Relaxed crystal structures

KNaCrO4 (P3m1), relaxed in r2SCAN:
{"group": "P3m1", "cell": {"a": 5.758, "c": 7.343}, "sites": [["K", "1a", 0, 0, 0], ["K", "1b", "1/3", "2/3", 0.3458], ["Na", "1a", 0, 0, 0.5004], ["Na", "1c", "2/3", "1/3", 0.6887], ["Cr", "1b", "1/3", "2/3", 0.779], ["Cr", "1c", "2/3", "1/3", 0.2202], ["O", "1b", "1/3", "2/3", 0.9992], ["O", "1c", "2/3", "1/3", -0.002], ["O", "3d", 0.1788, 0.8212, 0.6997], ["O", "3d", 0.8207, 0.1793, 0.2997]]}

Cs2CrO4 (C2/m), relaxed in r2SCAN:
{"group": "C2/m", "cell": {"a": 13.31, "b": 6.208, "c": 8.086, "beta": 115.3}, "sites": [["Cs", "4i", 0.5224, 0, 0.2508], ["Cs", "4i", 0.8409, 0, 0.257], ["Cr", "4i", 0.1716, 0, 0.2125], ["O", "4i", 0.306, 0, 0.3472], ["O", "4i", 0.0984, 0, 0.3329], ["O", "8j", 0.1421, 0.2166, 0.0834]]}

K2CrO4 (C2/m), relaxed in r2SCAN:
{"group": "C2/m", "cell": {"a": 12.047, "b": 5.78, "c": 7.371, "beta": 114.98}, "sites": [["K", "4i", 0.5184, 0, 0.243], ["K", "4i", 0.8431, 0, 0.2518], ["Cr", "4i", 0.1754, 0, 0.2192], ["O", "4i", 0.3238, 0, 0.3636], ["O", "4i", 0.0941, 0, 0.351], ["O", "8j", 0.1424, 0.2311, 0.0772]]}
